Relaxed structures: Fm-3m YH2(110) on Fm-3m MgO(100)

4 cells of YH2(110) on 9 of MgO(100), with [1-11] along [011]; the film is strained by +4.7% and −1.3% in the plane and −0.8% along its normal. The learned potential PET-MAD placed the film on the substrate, for up to three pairs of terminations. DFT then relaxed up to 6 Å on each side of the interface, with the rest of the substrate held and the rest of the film rigid, and the same atoms of each slab alone.

The interface (56 H, 81 Mg, 81 O and 28 Y atoms), relaxed in r2SCAN+rVV10:
246
Lattice="-8.8772 0 0 -2.9591 -8.8772 0 0 0 44.8" pbc="T T F"
O -10.359 -7.398 7.203
O -7.4 -7.398 7.203
O -4.441 -7.398 7.203
Mg -8.88 -5.918 7.219
Mg -5.921 -5.918 7.219
Mg -2.962 -5.918 7.219
O -7.4 -4.439 7.203
O -4.441 -4.439 7.203
O -1.482 -4.439 7.203
Mg -8.88 -2.959 7.219
Mg -5.921 -2.959 7.219
Mg -2.962 -2.959 7.219
O -7.4 -1.48 7.203
O -4.441 -1.48 7.203
O -1.482 -1.48 7.203
Mg -5.921 0 7.219
Mg -2.962 0 7.219
Mg -0.003 0 7.219
Mg -10.359 -7.398 9.307
Mg -7.4 -7.398 9.307
Mg -4.441 -7.398 9.307
O -8.88 -5.919 9.326
O -5.921 -5.919 9.326
O -2.962 -5.919 9.326
Mg -7.4 -4.439 9.307
Mg -4.441 -4.439 9.307
Mg -1.482 -4.439 9.307
O -8.88 -2.96 9.326
O -5.921 -2.96 9.326
O -2.962 -2.96 9.326
Mg -7.4 -1.48 9.307
Mg -4.441 -1.48 9.307
Mg -1.482 -1.48 9.307
O -5.921 -0.001 9.326
O -2.962 -0.001 9.326
O -0.003 -0.001 9.326
O -10.358 -7.398 11.419
O -7.4 -7.398 11.419
O -4.44 -7.398 11.419
Mg -8.879 -5.918 11.402
Mg -5.92 -5.918 11.402
Mg -2.961 -5.918 11.402
O -7.4 -4.439 11.419
O -4.44 -4.439 11.419
O -1.481 -4.439 11.419
Mg -8.879 -2.959 11.402
Mg -5.92 -2.959 11.402
Mg -2.961 -2.959 11.402
O -7.4 -1.48 11.419
O -4.44 -1.48 11.419
O -1.481 -1.48 11.419
Mg -5.92 0 11.402
Mg -2.961 0 11.402
Mg -0.002 0 11.402
Mg -10.357 -7.398 13.502
Mg -7.398 -7.398 13.502
Mg -4.439 -7.398 13.502
O -8.877 -5.918 13.502
O -5.918 -5.918 13.502
O -2.959 -5.918 13.502
Mg -7.398 -4.439 13.502
Mg -4.439 -4.439 13.502
Mg -1.48 -4.439 13.502
O -8.877 -2.959 13.502
O -5.918 -2.959 13.502
O -2.959 -2.959 13.502
Mg -7.398 -1.48 13.502
Mg -4.439 -1.48 13.502
Mg -1.48 -1.48 13.502
O -5.918 0 13.502
O -2.959 0 13.502
O 0 0 13.502
O -10.357 -7.398 15.594
O -7.398 -7.398 15.594
O -4.439 -7.398 15.594
Mg -8.877 -5.918 15.594
Mg -5.918 -5.918 15.594
Mg -2.959 -5.918 15.594
O -7.398 -4.439 15.594
O -4.439 -4.439 15.594
O -1.48 -4.439 15.594
Mg -8.877 -2.959 15.594
Mg -5.918 -2.959 15.594
Mg -2.959 -2.959 15.594
O -7.398 -1.48 15.594
O -4.439 -1.48 15.594
O -1.48 -1.48 15.594
Mg -5.918 0 15.594
Mg -2.959 0 15.594
Mg 0 0 15.594
Mg -10.357 -7.398 17.687
Mg -7.398 -7.398 17.687
Mg -4.439 -7.398 17.687
O -8.877 -5.918 17.687
O -5.918 -5.918 17.687
O -2.959 -5.918 17.687
Mg -7.398 -4.439 17.687
Mg -4.439 -4.439 17.687
Mg -1.48 -4.439 17.687
O -8.877 -2.959 17.687
O -5.918 -2.959 17.687
O -2.959 -2.959 17.687
Mg -7.398 -1.48 17.687
Mg -4.439 -1.48 17.687
Mg -1.48 -1.48 17.687
O -5.918 0 17.687
O -2.959 0 17.687
O 0 0 17.687
Mg -8.876 -8.875 19.786
O -10.359 -7.399 19.795
O -7.393 -7.397 19.789
O -4.437 -7.4 19.793
Mg -8.878 -5.916 19.793
Mg -5.917 -5.918 19.782
Mg -2.956 -5.919 19.793
O -10.352 -4.437 19.796
O -7.396 -4.437 19.792
O -4.441 -4.44 19.789
Mg -8.874 -2.954 19.793
Mg -5.919 -2.956 19.791
Mg -2.958 -2.962 19.787
O -7.391 -1.476 19.794
O -4.437 -1.48 19.789
O -1.483 -1.483 19.795
Mg -8.878 -0.005 19.794
Mg -2.955 -0.004 19.791
O -8.862 -8.859 21.891
Mg -10.356 -7.402 21.902
Mg -7.386 -7.393 21.872
Mg -4.439 -7.407 21.895
O -8.865 -5.931 21.898
O -5.916 -5.92 21.894
O -2.965 -5.904 21.897
Mg -10.351 -4.433 21.904
Mg -7.391 -4.431 21.894
Mg -4.446 -4.444 21.875
O -5.914 -2.959 21.911
O -2.97 -2.98 21.892
O -8.865 -2.931 21.9
Mg -7.384 -1.465 21.905
Mg -4.436 -1.481 21.887
Mg -1.486 -1.495 21.909
O -8.881 -0.029 21.902
O -2.959 0 21.91
O -4.444 -7.407 23.918
O -7.385 -4.429 23.915
O -4.436 -1.481 23.891
Mg -8.809 -8.864 23.973
Mg -3.025 -8.845 24.004
O -10.349 -7.423 23.963
Mg -2.902 -5.97 24.011
Mg -8.923 -5.866 24.021
Mg -5.919 -5.919 23.977
O -1.477 -4.405 23.975
Mg -8.801 -2.988 23.994
Mg -3.023 -2.97 23.977
Mg -5.933 -2.923 24.108
O -1.485 -1.578 24.13
Mg -2.931 -0.046 24.096
O -7.386 -7.354 24.236
O -4.441 -4.495 24.231
O -7.381 -1.38 24.154
H -8.233 -2.695 26.344
H -3.635 -2.689 26.309
H -5.203 -0.351 26.328
H -0.618 -0.361 26.361
H -9.561 -7.179 26.543
H -5.162 -6.908 26.502
H -6.643 -5.025 26.473
H -2.254 -4.777 26.533
Y -7.364 -7.162 26.65
Y -4.447 -4.755 26.646
Y -1.496 -2.509 26.636
Y -7.35 -0.568 26.632
Y -7.387 -3.769 28.244
Y -4.423 -1.527 28.237
H -11.06 -8.155 28.269
Y -4.416 -8.165 28.252
Y -10.341 -5.969 28.272
H -3.686 -5.997 28.302
H -8.119 -5.933 28.307
H -9.62 -3.785 28.268
H -6.644 -1.621 28.339
H -2.199 -1.437 28.332
H -6.636 -8.256 28.353
H -5.168 -3.676 28.356
H -9.628 -7.104 30.13
Y -7.383 -7.076 30.135
H -5.138 -7.059 30.126
H -6.663 -4.873 30.124
Y -4.417 -4.858 30.133
H -2.172 -4.831 30.13
H -8.087 -2.627 30.123
H -3.708 -2.645 30.121
Y -1.458 -2.638 30.118
Y -7.385 -0.419 30.119
H -5.135 -0.413 30.121
H -0.755 -0.433 30.126
H -11.065 -8.171 31.939
H -6.654 -8.201 31.94
Y -4.421 -8.187 31.939
Y -10.339 -5.968 31.939
H -8.105 -5.952 31.939
H -3.695 -5.982 31.94
H -9.613 -3.763 31.94
Y -7.38 -3.748 31.939
H -5.146 -3.732 31.939
H -6.654 -1.544 31.94
Y -4.421 -1.529 31.939
H -2.187 -1.513 31.939
Y -7.38 -7.075 33.744
Y -4.421 -4.856 33.744
Y -1.462 -2.637 33.744
Y -7.38 -0.418 33.744
H -9.627 -7.076 33.755
H -5.134 -7.071 33.756
H -6.668 -4.856 33.755
H -2.175 -4.852 33.756
H -8.093 -2.632 33.756
H -3.709 -2.637 33.755
H -5.134 -0.413 33.756
H -0.75 -0.418 33.755
H -6.649 -8.226 35.568
Y -4.421 -8.182 35.63
H -11.074 -8.136 35.571
Y -10.339 -5.963 35.63
H -3.69 -6.007 35.568
H -8.115 -5.917 35.571
H -9.608 -3.788 35.568
Y -7.38 -3.744 35.63
H -5.155 -3.697 35.571
H -6.649 -1.569 35.568
Y -4.421 -1.524 35.63
H -2.196 -1.478 35.571
Y -7.376 -7.072 37.198
Y -4.417 -4.853 37.198
Y -1.458 -2.634 37.198
Y -7.376 -0.414 37.198
H -9.586 -7.169 37.522
H -5.168 -6.964 37.514
H -6.627 -4.949 37.522
H -2.209 -4.745 37.514
H -3.668 -2.73 37.522
H -8.127 -2.526 37.514
H -0.709 -0.511 37.522
H -5.168 -0.306 37.514

The strained slab of Fm-3m YH2(110) alone (56 H and 28 Y atoms), relaxed in r2SCAN+rVV10:
84
Lattice="-8.8772 0 0 -2.9591 -8.8772 0 0 0 25.6" pbc="T T F"
H -9.593 -7.169 7.262
H -5.15 -6.992 7.264
H -6.634 -4.949 7.262
H -2.191 -4.772 7.264
H -3.675 -2.73 7.262
H -8.109 -2.553 7.264
H -0.716 -0.511 7.262
H -5.15 -0.334 7.264
Y -7.372 -7.081 7.523
Y -4.412 -4.861 7.523
Y -1.453 -2.642 7.523
Y -7.371 -0.423 7.523
Y -4.413 -8.191 9.127
Y -10.331 -5.972 9.127
Y -7.372 -3.752 9.127
Y -4.413 -1.533 9.127
H -6.634 -8.241 9.155
H -11.07 -8.141 9.155
H -3.675 -6.022 9.155
H -8.111 -5.922 9.155
H -9.593 -3.803 9.155
H -5.151 -3.702 9.155
H -6.634 -1.583 9.155
H -2.192 -1.483 9.155
H -9.623 -7.097 10.986
Y -7.373 -7.084 10.996
H -5.123 -7.069 10.986
H -6.664 -4.877 10.986
Y -4.414 -4.864 10.996
H -2.164 -4.85 10.986
H -3.705 -2.658 10.986
H -8.083 -2.631 10.986
Y -1.455 -2.645 10.996
Y -7.373 -0.426 10.996
H -5.123 -0.411 10.986
H -0.746 -0.439 10.986
H -11.058 -8.178 12.802
H -6.647 -8.209 12.802
Y -4.414 -8.195 12.801
Y -10.332 -5.975 12.801
H -8.098 -5.959 12.802
H -3.688 -5.99 12.802
H -9.606 -3.771 12.802
Y -7.373 -3.756 12.801
H -5.139 -3.74 12.802
H -6.647 -1.551 12.802
Y -4.414 -1.537 12.801
H -2.18 -1.521 12.802
H -9.62 -7.083 14.617
Y -7.373 -7.083 14.606
H -5.127 -7.079 14.618
H -6.661 -4.864 14.617
Y -4.414 -4.864 14.606
H -2.168 -4.859 14.618
H -8.086 -2.64 14.618
H -3.702 -2.645 14.617
Y -1.455 -2.644 14.606
Y -7.373 -0.425 14.606
H -5.127 -0.421 14.618
H -0.743 -0.425 14.617
H -6.642 -8.234 16.43
H -11.067 -8.144 16.433
H -3.683 -6.015 16.43
H -8.108 -5.924 16.433
H -9.601 -3.795 16.43
H -5.149 -3.705 16.433
H -6.642 -1.576 16.43
H -2.189 -1.486 16.433
Y -4.414 -8.19 16.492
Y -10.332 -5.971 16.492
Y -7.373 -3.751 16.492
Y -4.414 -1.532 16.492
Y -7.369 -7.08 18.06
Y -4.41 -4.861 18.06
Y -1.451 -2.641 18.06
Y -7.369 -0.422 18.06
H -9.579 -7.176 18.384
H -5.161 -6.972 18.376
H -6.62 -4.957 18.384
H -2.202 -4.753 18.376
H -3.661 -2.738 18.384
H -8.12 -2.533 18.376
H -0.702 -0.518 18.384
H -5.161 -0.314 18.376
